Relaxed point defects in YTa3N6 (P21/m)

Each is one defect in a periodic cell, named by the atoms that it adds and removes. Nearby atoms may have rearranged, and its site needn't be the most stable one. Unless it was free, the lattice is the bulk crystal's, which may come from another functional.

One Ta vacancy (N48Ta23Y8), relaxed in r2SCAN:
79
Lattice="-5.8451 0 -8.4467 8.5313 -6.3016 0.0018 -22.9078 0 -8.4502" pbc="T T T"
N -25.11 -2.207 -15.998
Y -20.244 -5.411 -15.218
N -23.049 -2.394 -14.608
N -17.648 -6.156 -14.422
N -20.742 -0.797 -13.453
Ta -14.328 -4.018 -13.436
N -20.665 -3.907 -13.409
Ta -22.844 -0.776 -13.446
N -16.202 -3.796 -12.805
N -9.86 -5.513 -12.351
N -18.371 -2.351 -12.361
Ta -20.48 -2.324 -12.066
Ta -11.903 -5.376 -11.994
N -13.943 -5.492 -11.905
N -13.916 -2.307 -11.914
Ta -17.616 -3.962 -11.248
Ta -17.675 -0.803 -11.116
Ta -9.17 -3.945 -11.038
N -11.489 -3.895 -10.756
N -20.003 -0.788 -10.808
N -11.739 -0.779 -10.674
N -16.357 -5.454 -10.396
N -7.844 -5.469 -10.433
N -16.413 -2.242 -10.366
N -7.915 -2.471 -10.343
Y -14.619 -3.872 -10.185
Y -5.895 -3.911 -10.131
Y -14.445 -0.749 -10.145
N -9.626 -0.756 -9.289
N -18.178 -3.852 -9.224
N -18.183 -0.626 -9.107
N -9.715 -4.062 -9.013
N -13.077 -2.342 -8.909
N -4.561 -2.267 -8.876
Ta -20.262 -0.849 -8.86
N -12.875 -5.545 -8.755
N -4.497 -5.465 -8.829
Ta -11.793 -3.727 -8.454
Ta -11.597 -0.675 -8.533
Ta -8.312 -5.469 -8.395
Ta -3.079 -3.918 -8.442
Ta -0.054 -5.48 -8.345
Ta -17.245 -2.303 -8.312
Ta -8.683 -2.317 -8.337
N -15.69 -3.899 -8.071
N -7.066 -3.933 -8.069
N -15.633 -0.761 -8.066
N -7.176 -0.77 -8.095
N -10.642 -2.262 -7.556
N -2.043 -5.474 -7.545
Y -5.866 -2.37 -6.807
Y -14.349 -2.31 -6.841
Y -5.722 -5.484 -6.742
N -12.511 -3.792 -6.574
N -12.489 -0.73 -6.476
N -3.906 -3.892 -6.447
N -8.665 -5.519 -6.251
N -3.969 -0.683 -6.319
N 0.154 -5.528 -6.21
N -8.476 -2.394 -6.213
Ta -2.785 -5.671 -5.608
Ta -11.264 -2.532 -5.59
Ta -2.533 -2.534 -5.502
N -6.341 -3.959 -4.982
Ta -8.361 -0.844 -4.96
N -6.257 -0.8 -4.991
Ta 0.181 -4.03 -4.936
N -10.381 -0.791 -4.559
N -1.837 -4.033 -4.518
N -1.781 -0.981 -4.28
N -3.978 -2.376 -3.946
N 4.483 -5.505 -3.728
N 0.434 -5.497 -3.476
Ta -6.05 -2.281 -3.522
Ta 2.505 -5.436 -3.393
N 0.448 -2.372 -3.425
Ta -3.22 -0.78 -2.864
N 2.673 -3.874 -2.225
Y -0.28 -0.789 -1.748

One interstitial H atom (HN24Ta12Y4), relaxed in r2SCAN with the lattice free:
41
Lattice="0.0001 -6.2828 0.0002 -2.6585 3.1412 8.4674 -3.2616 -12.5651 -16.9796" pbc="T T T"
Y -3.172 -14.922 -15.31
Y -3.304 -11.78 -15.329
N -3.724 -16.488 -13.473
N -3.724 -13.356 -13.473
Ta -3.481 -14.923 -12.045
Ta -3.43 -11.781 -12.024
N -3.178 -13.362 -10.76
N -3.179 -10.2 -10.76
N -4.605 -14.922 -8.906
N -4.572 -11.781 -8.911
Ta -3.156 -13.345 -8.59
Ta -3.156 -10.217 -8.591
N -2.148 -11.781 -7.603
N -2.105 -8.639 -7.631
N -4.019 -10.188 -6.519
N -4.019 -7.091 -6.519
Ta -2.92 -8.64 -5.774
Ta -2.698 -5.498 -5.666
N -1.933 -10.197 -4.631
N -1.933 -7.081 -4.631
N -4.065 -5.498 -3.977
N -4.089 -8.64 -3.929
H -1.349 -8.64 -2.96
Ta -3.344 -10.25 -2.784
Ta -3.344 -7.029 -2.784
N -2.003 -8.64 -2.161
N -2.07 -5.498 -2.031
N -3.798 -7.118 -0.841
N -3.798 -3.878 -0.841
Ta -2.8 -5.498 0.069
Ta -2.737 -2.357 0.197
N -1.333 -3.893 0.326
N -1.333 -0.82 0.326
N -2.535 -5.498 2.201
N -2.666 -2.357 2.241
Ta -2.528 -3.946 3.508
Ta -2.528 -0.766 3.508
N -2.259 -2.357 4.991
N -2.271 0.784 4.984
Y -2.71 -3.903 6.838
Y -2.71 -0.811 6.838

One interstitial B atom (BN48Ta24Y8), relaxed in r2SCAN with the lattice free:
81
Lattice="5.9514 0.0184 8.5259 8.6524 6.2712 0.0391 -8.6327 6.2441 -0.0254" pbc="T T T"
Ta -2.794 3.901 0.075
Ta -2.8 7.018 0.116
Ta -2.775 10.147 0.109
Ta 5.889 7.026 0.17
N -1.361 2.348 0.325
N -1.38 5.443 0.34
N 7.294 5.463 0.322
N -1.345 8.58 0.299
N -4.826 3.931 0.801
N 3.87 3.899 0.932
N -4.821 6.973 0.881
N 3.888 7.024 0.956
Y -0.013 3.894 1.645
Y -0.038 7.014 1.649
Y -0.03 10.097 1.585
Y 8.645 7.056 1.692
N 1.966 8.613 2.035
N 1.924 2.339 2.058
N 1.888 5.47 2.06
N -2.73 3.877 2.222
N 6.179 3.927 2.223
N -2.556 7.045 2.195
N 6.208 7.017 2.235
N 1.91 11.699 2.26
Ta 3.059 3.922 2.743
Ta -5.418 7.111 2.774
Ta 2.998 7.069 2.754
Ta 3.414 10.148 2.769
N -0.428 2.344 3.536
Ta -2.521 5.472 3.539
N -0.421 5.461 3.512
N 8.399 5.454 3.547
Ta -2.477 8.593 3.493
Ta 6.167 8.568 3.544
B 1.205 11.403 3.492
Ta 6.056 5.471 3.561
N -0.409 8.587 3.553
N 4.069 2.372 3.825
N -4.548 5.493 3.804
N 4.093 5.455 3.808
N 4.065 8.569 3.856
N 1.816 10.46 4.474
N 1.902 3.909 4.724
N 1.919 7.044 4.741
N 10.547 7.081 4.744
Ta -0.201 3.931 4.944
Ta -0.163 7.016 4.939
N 6.401 3.935 4.999
N -2.249 7.024 4.956
N 6.424 7.007 4.983
N 6.4 10.177 5.001
Ta 8.392 3.838 5.138
Ta 8.477 7.118 5.113
Ta 2.874 5.368 5.711
Ta 2.856 2.314 5.755
Ta 11.576 5.496 5.847
Ta 2.997 8.448 5.784
N -0.178 5.466 6.285
N 8.451 5.481 6.343
N -0.19 8.559 6.331
N 8.471 8.633 6.358
N 4.028 10.166 6.44
N 4.057 0.778 6.47
N 4.068 3.908 6.475
N 4.103 7.059 6.488
Y -2.667 5.472 6.819
Y 5.947 2.347 6.865
Y 5.974 5.481 6.881
Y 6.017 8.62 6.875
N 2.121 5.495 7.563
N 10.73 5.492 7.639
N 2.093 8.593 7.595
N 10.754 8.6 7.643
N 7.306 3.912 8.232
N -1.341 7.009 8.208
N 7.312 7.046 8.232
N 7.305 10.203 8.228
Ta 0.062 5.475 8.282
Ta 8.728 2.353 8.436
Ta 8.724 5.486 8.418
Ta 8.754 8.599 8.452

One interstitial Co atom (CoN48Ta24Y8), relaxed in r2SCAN with the lattice free:
81
Lattice="5.959 -0.0053 8.5162 8.6874 6.2178 0.0049 -8.6902 6.2216 -0.0107" pbc="T T T"
Ta -2.817 3.893 0.096
Ta -2.762 7.006 0.071
Ta 5.925 7.001 0.075
Ta -2.779 10.114 0.169
N -1.395 2.309 0.324
N 7.331 5.449 0.312
N -1.395 5.469 0.326
N -1.356 8.547 0.299
N -4.814 7.016 0.891
N 3.875 6.982 0.886
N 3.882 10.107 0.914
N 3.89 3.888 1.037
Y 0 10.101 1.584
Y -0.055 3.885 1.675
Y -0.002 6.996 1.683
Y 8.68 6.99 1.684
N 1.912 8.549 2.037
N 1.907 11.652 2.037
N 1.875 2.316 2.071
N 1.878 5.456 2.071
N -2.524 3.894 2.206
N 6.182 3.884 2.206
N -2.556 6.996 2.206
N 6.112 6.999 2.214
Ta -5.58 6.999 2.74
Ta 3.127 6.98 2.731
Ta 3.061 10.1 2.723
Ta 2.991 3.882 2.786
N 8.238 5.432 3.489
Ta -2.518 5.509 3.522
Ta 6.08 5.53 3.526
N -0.453 8.547 3.493
Ta -2.611 8.597 3.484
Ta 6.17 8.624 3.51
N -0.435 2.307 3.554
N -0.428 5.45 3.558
N 4.053 2.323 3.811
N -4.607 5.44 3.781
N 4.055 5.435 3.802
N 4.08 8.539 3.799
Ta 8.382 3.895 4.744
N 1.885 7.015 4.737
N 10.574 6.977 4.729
N 1.891 10.103 4.726
N 1.883 3.883 4.759
Ta -0.183 3.899 4.99
N 6.364 3.861 4.966
N 6.425 6.944 4.99
N -2.264 6.995 4.979
Ta -0.176 7.001 5.037
Ta 8.52 7.006 5.031
N 6.416 10.084 4.971
Ta 2.965 8.493 5.629
Ta 2.84 2.26 5.735
Ta 3.023 11.581 5.661
Ta 2.89 5.386 5.765
N 8.547 5.346 6.323
N -0.187 5.448 6.307
N 8.512 8.534 6.306
N -0.14 8.629 6.32
N 4.14 10.11 6.425
N 4.073 0.794 6.486
N 4.056 3.892 6.503
N 4.079 6.973 6.484
Co 9.823 3.875 6.684
Y -2.679 5.442 6.845
Y 5.988 8.529 6.838
Y 5.958 2.336 6.863
Y 5.975 5.416 6.874
N 2.086 2.325 7.6
N 10.764 5.339 7.568
N 2.078 5.446 7.6
N 2.089 8.642 7.558
N -1.376 6.993 8.19
N 7.314 6.989 8.193
N 7.335 10.097 8.183
N 7.226 3.879 8.266
Ta 8.729 2.369 8.446
Ta 8.731 5.392 8.439
Ta 0.068 5.46 8.397
Ta 8.75 8.527 8.395

One interstitial Li atom (LiN48Ta24Y8), relaxed in r2SCAN with the lattice free:
81
Lattice="5.9205 0.0015 8.4973 8.6346 6.2578 0.0074 -8.6341 6.257 -0.0056" pbc="T T T"
Ta -2.773 3.907 0.042
Ta -2.772 7.044 0.043
Ta 5.873 7.039 0.121
Ta -2.761 10.17 0.116
N -1.348 2.367 0.353
N -1.362 5.477 0.379
N 7.302 5.476 0.35
N -1.348 8.583 0.354
N -4.779 3.906 0.779
N -4.78 7.046 0.779
N 3.856 3.919 0.893
N 3.855 7.033 0.892
Y 0.019 3.909 1.651
Y 0.024 7.042 1.652
Y 8.679 7.051 1.67
Y 0.043 10.158 1.665
N 1.983 2.324 2.026
N 1.921 5.476 2.037
N 1.983 8.629 2.026
N 2.027 11.733 1.991
N -2.755 3.899 2.237
N 6.082 3.913 2.223
N 6.077 7.037 2.224
N -2.76 7.052 2.238
Ta -5.307 7.079 2.679
Ta 3.323 10.129 2.684
Ta 3.107 3.922 2.761
Ta 3.116 7.03 2.763
N -0.443 2.355 3.516
Ta -2.555 5.471 3.526
N -0.452 5.475 3.494
Ta 6.128 5.471 3.496
N 8.209 5.475 3.531
Ta -2.514 8.601 3.509
N -0.443 8.594 3.517
Ta 6.122 8.6 3.514
Li 10.043 5.477 3.71
N -4.592 5.475 3.833
N 4.06 5.475 3.809
N 4.042 2.369 3.873
N 4.042 8.583 3.873
N 1.88 3.914 4.672
N 1.88 7.039 4.671
N 10.508 7.013 4.718
N 1.874 10.198 4.713
Ta -0.197 3.939 4.956
N 6.359 3.911 4.979
N -2.275 7.038 4.961
Ta -0.198 7.022 4.956
N 6.36 7.044 4.979
N 6.36 10.174 4.967
Ta 8.394 3.878 5.062
Ta 8.394 7.082 5.061
Ta 2.736 2.33 5.652
Ta 2.911 5.475 5.738
Ta 2.736 8.62 5.654
Ta 2.987 11.732 5.825
N -0.2 5.476 6.267
N 8.42 5.477 6.305
N -0.132 8.572 6.277
N 8.502 8.638 6.283
N 4.05 0.779 6.485
N 4.024 3.931 6.482
N 4.023 7.025 6.481
N 4.052 10.175 6.487
Y 5.875 2.345 6.834
Y -2.654 5.478 6.846
Y 5.94 5.478 6.845
Y 5.875 8.611 6.834
N 2.109 2.316 7.579
N 2.068 5.477 7.556
N 10.707 5.477 7.604
N 2.109 8.639 7.58
N 7.269 3.904 8.181
N -1.374 7.053 8.169
N 7.269 7.051 8.181
N 7.26 10.159 8.176
Ta 8.696 2.365 8.381
Ta 0.059 5.478 8.353
Ta 8.714 5.478 8.388
Ta 8.696 8.591 8.381

One interstitial F atom (FN48Ta24Y8), relaxed in r2SCAN with the lattice free:
81
Lattice="5.9345 0.0021 8.4863 8.6353 6.267 0.0218 -8.6698 6.3147 0.0053" pbc="T T T"
Ta -2.777 3.92 0.081
Ta 5.87 7.037 0.133
Ta -2.805 7.067 0.087
Ta -2.789 10.217 0.129
Ta 2.781 5.38 0.154
N -1.324 2.366 0.303
N -1.351 5.482 0.312
N 7.318 5.471 0.322
N -1.357 8.662 0.306
N 3.849 3.85 0.949
N -4.794 7.082 0.904
N 3.795 10.176 0.868
N 3.871 7.092 0.959
Y 0.039 3.914 1.628
Y -0.071 7.069 1.632
Y 0.04 10.234 1.588
Y 8.61 7.043 1.687
N 1.876 2.294 1.995
N 1.909 5.487 2.021
N 1.878 8.596 1.972
N 1.89 11.79 2.031
N -2.6 3.915 2.187
N 6.088 3.91 2.224
N 6.154 7.043 2.215
N -2.519 7.078 2.176
Ta 2.984 0.809 2.698
Ta 3.002 7.153 2.749
Ta 3.176 10.266 2.842
Ta 3.191 3.967 2.923
N -0.442 8.639 3.417
Ta -2.559 5.412 3.49
Ta 6.199 5.408 3.503
N -0.446 5.537 3.476
Ta -2.597 8.531 3.462
Ta 6.095 8.543 3.499
N -0.435 2.35 3.562
N 8.207 5.503 3.565
N 4.07 2.326 3.788
N -4.6 5.53 3.8
N 4.067 5.484 3.842
N 4.05 8.608 3.79
N 1.941 10.152 4.536
N 1.906 3.925 4.613
N 1.87 7.057 4.659
N 10.498 7.092 4.732
Ta -0.205 9.979 4.762
Ta -0.179 3.893 4.897
N -2.272 7.119 4.944
N 6.34 10.258 4.947
N 6.459 3.949 5.01
Ta -0.195 6.946 4.965
N 6.362 7.104 4.981
Ta 8.43 7.117 5.122
Ta 2.876 2.298 5.737
Ta 2.785 5.497 5.722
Ta 2.725 8.629 5.722
Ta 11.43 5.442 5.762
F 9.229 5.224 5.902
N -0.066 8.65 6.207
N -0.128 5.509 6.251
N 8.423 8.825 6.308
N 4.025 0.767 6.424
N 3.948 10.228 6.446
N 4.01 3.936 6.451
N 3.964 7.082 6.45
Y 5.969 2.383 6.794
Y 5.825 5.534 6.809
Y -2.731 5.563 6.798
Y 5.847 8.733 6.783
N 8.028 6.568 7.128
N 2.076 5.493 7.601
N 2.074 8.649 7.616
N 10.729 8.595 7.592
N 10.761 5.481 7.676
N 7.351 3.943 8.106
N -1.36 7.107 8.111
N 7.153 7.184 8.055
N 7.26 10.273 8.154
Ta 8.739 2.299 8.369
Ta 0.041 5.491 8.373
Ta 8.75 8.633 8.384

One interstitial Cu atom (CuN48Ta24Y8), relaxed in r2SCAN with the lattice free:
81
Lattice="5.93 -0.0003 8.512 8.6602 6.2596 -0.002 -8.6613 6.2611 0.0024" pbc="T T T"
Ta -2.783 3.909 0.024
Ta -2.753 7.056 0.038
Ta 5.876 7.042 0.095
Ta -2.791 10.178 0.123
N -1.364 2.359 0.383
N -1.371 5.493 0.4
N 7.305 5.512 0.368
N -1.351 8.579 0.378
N -4.779 3.907 0.736
N -4.785 7.057 0.743
N 3.838 7.039 0.83
N 3.865 3.923 0.888
Y 0.055 0.819 1.64
Y -0.012 3.933 1.647
Y 0.007 10.172 1.647
Y 0.095 7.064 1.669
N 2.008 2.309 2.035
N 1.952 5.487 2.044
N 2.036 8.656 2.03
N 2.096 11.738 1.954
N -2.797 3.907 2.243
N 6.105 3.906 2.217
N 5.913 7.048 2.245
N -2.855 7.059 2.263
Ta 3.344 10.133 2.613
Ta 3.06 3.924 2.742
Ta -5.253 7.081 2.66
Ta 3.266 7.03 2.751
N -0.462 2.371 3.514
Ta 6.123 5.442 3.499
Ta -2.575 5.454 3.539
N -0.456 5.499 3.495
N 8.164 5.523 3.469
Ta -2.546 8.592 3.527
N -0.436 8.629 3.537
Ta 6.113 8.591 3.518
Cu 10.066 5.451 3.746
N 4.061 5.456 3.829
N 4.072 2.378 3.872
N -4.596 5.481 3.871
N 4.058 8.601 3.893
N 1.88 3.909 4.706
N 1.893 7.048 4.693
N 10.52 7.067 4.795
N 1.86 10.166 4.873
Ta -0.201 3.894 4.957
N 6.359 3.921 4.983
Ta -0.204 6.984 4.955
N -2.273 7.053 4.973
N 6.356 7.063 4.985
N 6.375 10.197 4.961
Ta 8.403 3.816 5.064
Ta 8.381 7.053 5.072
Ta 2.821 2.281 5.661
Ta 2.893 5.437 5.736
Ta 2.798 8.57 5.665
Ta 3.026 11.69 5.836
N -0.203 5.477 6.276
N 8.399 5.483 6.311
N -0.211 8.57 6.31
N 8.434 8.645 6.291
N 4.086 0.787 6.507
N 4.051 3.945 6.516
N 4.04 7.033 6.502
N 4.108 10.197 6.54
Y 5.913 2.353 6.854
Y -2.66 5.495 6.868
Y 5.935 5.493 6.858
Y 5.902 8.628 6.85
N 2.104 2.322 7.565
N 2.08 5.481 7.558
N 10.734 5.468 7.597
N 2.115 8.655 7.583
N 7.271 3.909 8.21
N -1.384 7.051 8.197
N 7.274 7.055 8.205
N 7.264 10.177 8.191
Ta 0.063 5.486 8.337
Ta 8.727 2.368 8.375
Ta 8.718 5.472 8.376
Ta 8.707 8.594 8.36

One interstitial Zn atom (N48Ta24Y8Zn), relaxed in r2SCAN with the lattice free:
81
Lattice="5.9446 0 8.5369 8.6699 6.257 0.0062 -8.6699 6.257 -0.0061" pbc="T T T"
Ta -2.782 3.901 0.016
Ta -2.782 7.031 0.016
Ta 5.88 7.037 0.134
Ta -2.789 10.152 0.128
N -1.371 2.357 0.348
N 7.306 5.466 0.342
N -1.371 8.576 0.348
N -1.392 5.466 0.373
N -4.785 3.899 0.724
N -4.784 7.033 0.725
N 3.857 3.912 0.893
N 3.857 7.02 0.893
Y 8.67 7.06 1.649
Y 0 10.13 1.643
Y -0.009 3.907 1.652
Y -0.009 7.025 1.652
N 2.007 2.283 2.033
N 2.007 8.649 2.033
N 2.088 11.723 1.963
N 1.9 5.466 2.06
N -2.8 3.885 2.23
N 6.108 3.899 2.224
N -2.799 7.047 2.229
N 6.108 7.033 2.225
Ta -5.256 7.097 2.612
Ta 3.414 10.093 2.618
Ta 3.089 3.92 2.745
Ta 3.089 7.013 2.745
N -0.453 2.339 3.54
N -0.46 5.466 3.497
Ta 6.131 5.465 3.486
N 8.188 5.466 3.487
Ta -2.546 8.577 3.526
N -0.452 8.594 3.54
Ta 6.124 8.611 3.532
Ta -2.605 5.466 3.579
Zn 10.093 5.466 3.747
N -4.625 5.466 3.829
N 4.061 5.466 3.802
N 4.065 2.368 3.862
N 4.065 8.564 3.862
N 1.878 3.889 4.726
N 1.878 7.044 4.727
Ta -0.194 3.948 4.939
Ta -0.194 6.983 4.939
N 10.525 7.023 4.858
N 1.854 10.166 4.852
N 6.364 3.901 4.995
N -2.295 7.02 4.962
N 6.364 7.031 4.995
N 6.375 10.169 4.968
Ta 8.367 3.801 5.122
Ta 8.366 7.129 5.123
Ta 2.816 2.325 5.685
Ta 2.923 5.467 5.741
Ta 2.816 8.608 5.685
Ta 3.053 11.724 5.913
N -0.245 5.466 6.297
N 8.412 5.466 6.319
N -0.245 8.542 6.329
N 8.426 8.647 6.335
N 4.103 0.777 6.521
N 4.054 3.918 6.508
N 4.054 7.014 6.508
N 4.103 10.155 6.521
Y 5.917 2.325 6.87
Y -2.647 5.466 6.884
Y 5.949 5.466 6.863
Y 5.917 8.607 6.87
N 2.072 5.466 7.541
N 10.743 5.466 7.63
N 10.771 8.548 7.585
N 2.101 8.641 7.579
N 7.291 3.903 8.235
N -1.391 7.035 8.218
N 7.291 7.029 8.235
N 7.279 10.154 8.224
Ta 0.051 5.466 8.331
Ta 8.721 2.352 8.394
Ta 8.724 5.466 8.391
Ta 8.721 8.581 8.394

One interstitial S atom (N48STa24Y8), relaxed in r2SCAN with the lattice free:
81
Lattice="5.9467 -0.0402 8.5565 8.6261 6.2971 0.0095 -8.6934 6.3902 -0.0218" pbc="T T T"
Ta -2.803 3.933 0.094
Ta 5.757 7.041 0.11
Ta -2.903 7.135 0.09
Ta -2.773 10.291 0.148
N -1.344 2.442 0.327
N -1.408 5.518 0.31
N 7.313 5.476 0.318
N -1.427 8.739 0.294
Ta 2.912 5.197 0.356
N 3.734 10.2 0.833
N -4.839 7.123 0.906
N 3.781 7.108 0.954
N 3.928 3.751 1.101
Y 8.57 7.096 1.605
Y -0.157 7.161 1.611
Y 0.054 3.956 1.653
Y 0.031 10.34 1.664
N 1.828 8.643 1.948
N 1.855 2.232 2.001
N 1.901 11.853 1.987
N 1.934 5.464 2.073
N -2.775 3.991 2.244
N 6.086 7.049 2.185
N -2.588 7.15 2.203
N 6.151 3.933 2.285
Ta 2.993 0.849 2.755
Ta 2.94 7.268 2.768
Ta 3.233 10.365 2.837
Ta 3.193 3.995 3.112
N -0.511 5.616 3.441
Ta 6.066 8.505 3.444
N -0.488 8.73 3.444
N -0.476 2.431 3.473
Ta -2.599 5.434 3.523
N 8.181 5.614 3.457
Ta -2.557 8.583 3.476
Ta 6.156 5.387 3.559
N 4.025 8.655 3.745
N 4.087 2.331 3.837
N -4.652 5.589 3.878
N 4.064 5.505 3.952
N 1.921 10.178 4.471
N 1.86 3.924 4.634
N 1.828 7.116 4.62
N 10.525 7.197 4.663
Ta -0.218 7.007 4.929
Ta 8.491 7.024 4.929
N 6.324 7.21 4.948
Ta 8.536 3.749 4.952
Ta -0.245 3.853 4.952
N -2.285 7.227 5.014
N 6.324 10.405 5.024
N 6.483 4.043 5.099
Ta 11.244 5.424 5.729
Ta 2.455 5.536 5.782
Ta 2.623 8.704 5.836
Ta 2.865 2.277 5.862
N 9.241 5.338 5.878
N 0.147 5.545 6.183
N 0.004 8.685 6.207
N 8.421 8.853 6.318
N 3.962 0.769 6.537
N 3.894 3.925 6.526
N 3.794 7.127 6.504
N 3.818 10.251 6.473
Y -2.861 5.632 6.849
Y 5.499 5.602 6.753
Y 5.783 8.823 6.776
Y 5.981 2.43 6.869
S 7.967 6.435 7.145
N 2.053 5.483 7.749
N 10.669 8.571 7.683
N 2.014 8.683 7.723
N 10.78 5.42 7.816
N -1.374 7.113 8.09
N 6.938 7.354 8.108
N 7.223 10.357 8.155
N 7.44 3.811 8.267
Ta 8.683 8.635 8.439
Ta 8.726 2.178 8.48
Ta 0.01 5.454 8.478

One interstitial Ag atom (AgN48Ta24Y8), relaxed in r2SCAN with the lattice free:
81
Lattice="5.9305 -0.0064 8.5639 8.6886 6.2867 -0.026 -8.6846 6.281 0.0138" pbc="T T T"
Ta -2.748 7.091 0.023
Ta 5.88 7.077 0.071
Ta -2.865 10.21 0.111
N -1.395 2.377 0.42
N -1.39 5.517 0.421
N 7.305 5.581 0.388
N -1.352 8.614 0.403
N -4.782 3.921 0.597
N -4.784 7.103 0.684
N 3.826 7.073 0.733
N 3.847 3.951 0.865
Y 0.076 0.871 1.629
Y -0.022 3.989 1.643
Y -0.086 10.221 1.56
Y 0.142 7.122 1.672
N 2.268 11.82 1.846
N 2.045 2.318 2.034
N 1.993 5.535 2.037
N 2.141 8.697 1.991
N 6.067 3.924 2.225
N -2.95 3.931 2.276
N -2.941 7.096 2.292
N 5.7 7.089 2.283
Ta 3.487 10.182 2.476
Ta -5.204 7.113 2.617
Ta 3.086 3.945 2.728
Ta 3.363 7.066 2.682
N 8.089 5.731 3.404
N -0.522 2.447 3.482
Ta 6.093 5.431 3.51
N -0.493 5.551 3.479
Ta -2.637 5.454 3.588
Ta -2.586 8.602 3.574
Ta 6.082 8.599 3.566
N -0.455 8.69 3.585
Ag 1.425 11.377 3.662
N 4.07 2.388 3.899
N -4.633 5.519 3.926
N 4.036 5.477 3.878
N 4.031 8.675 3.935
N 1.856 3.919 4.725
N 1.865 7.07 4.764
Ta -0.222 6.923 4.949
N 10.476 7.101 4.854
Ta -0.225 3.825 4.968
N 6.344 3.965 5.005
N -2.302 7.086 5.002
N 6.339 7.138 5.004
N 6.377 10.256 4.969
Ta 8.396 7 5.062
Ta 8.379 3.711 5.167
N 1.752 10.162 5.296
Ta 2.841 2.206 5.688
Ta 2.856 5.375 5.72
Ta 2.873 8.493 5.679
Ta 3.044 11.658 5.9
N -0.237 5.482 6.289
N 8.355 5.521 6.33
N 8.41 8.674 6.282
N -0.307 8.532 6.388
N 4.076 0.797 6.557
N 4.05 3.969 6.569
N 4.056 7.081 6.571
N 4.157 10.261 6.623
Y 5.9 2.37 6.905
Y -2.671 5.532 6.925
Y 5.912 5.539 6.88
Y 5.929 8.679 6.893
N 2.096 2.314 7.574
N 2.095 5.526 7.564
N 10.755 5.483 7.644
N 2.119 8.699 7.631
N 7.26 7.081 8.238
N 7.25 10.223 8.22
N 7.256 3.932 8.25
Ta 0.075 5.516 8.335
N -1.412 7.075 8.258
Ta 8.724 8.621 8.341
Ta 8.728 2.373 8.404
Ta 8.697 5.492 8.388
Ta 3.147 3.926 8.534

One interstitial Na atom (N48NaTa24Y8), relaxed in r2SCAN with the lattice free:
81
Lattice="5.91 0.0009 8.571 8.6539 6.2721 -0.0174 -8.6511 6.2683 0.0168" pbc="T T T"
Ta -2.732 3.894 0.009
Ta 5.851 7.059 0.147
Ta -2.796 10.173 0.132
N -1.353 2.376 0.412
N 7.291 5.424 0.405
N -1.385 5.468 0.428
N -1.382 8.606 0.422
N -4.753 7.07 0.645
N -4.757 3.891 0.683
N 3.812 3.916 0.814
N 3.854 7.046 0.912
Y 8.663 7.036 1.64
Y 0.11 3.879 1.696
Y -0.033 7.011 1.672
Y 0.074 10.134 1.654
N 2.168 11.769 1.835
N 2.072 2.278 2.03
N 2.026 8.68 2.049
N 1.949 5.47 2.058
N 6.101 7.057 2.245
N -2.921 3.892 2.313
N 5.788 3.909 2.292
N -2.903 7.049 2.298
Ta -5.216 7.092 2.521
Ta 3.486 10.129 2.581
Ta 3.313 3.926 2.755
Ta 3.046 7.037 2.762
N -0.507 5.444 3.508
N 8.142 5.392 3.529
Ta 6.11 5.543 3.531
N -0.502 8.555 3.528
N -0.445 2.312 3.586
Ta -2.646 5.519 3.631
Ta -2.584 8.647 3.58
Ta 6.088 8.643 3.561
Na 1.548 11.788 3.738
N 4.018 2.334 3.94
N -4.695 5.472 3.875
N 4.028 5.514 3.87
N 4.053 8.599 3.897
N 1.868 3.916 4.744
N 1.856 7.059 4.752
N 6.312 3.88 5.022
Ta -0.229 4.027 4.98
N -2.322 7.011 5.017
N 6.334 7.029 5.014
Ta -0.222 7.115 4.989
N 1.772 10.148 4.995
N 6.352 10.176 5.007
Ta 8.338 3.956 5.139
N 10.451 7.056 5.089
Ta 8.389 7.205 5.125
Ta 2.779 2.424 5.698
Ta 2.828 8.732 5.711
Ta 2.862 5.561 5.761
Ta 11.653 5.57 5.966
N -0.241 5.49 6.305
N -0.286 8.565 6.343
N 8.339 5.482 6.379
N 8.399 8.686 6.361
N 4.113 0.738 6.642
N 4.026 3.914 6.577
N 4.048 7.002 6.588
N 4.076 10.18 6.567
Y 5.877 2.317 6.906
Y 5.904 5.458 6.907
Y 5.898 8.608 6.91
Y -2.662 5.455 6.958
N 2.074 5.475 7.582
N 10.762 8.546 7.629
N 2.092 8.667 7.612
N 10.701 5.502 7.688
N 7.236 3.906 8.27
N -1.426 7.054 8.258
N 7.238 7.058 8.282
N 7.248 10.167 8.25
Ta 8.667 2.371 8.378
Ta 0.069 5.471 8.376
Ta 8.674 5.495 8.447
Ta 8.699 8.594 8.412
Ta 3.145 7.05 8.558
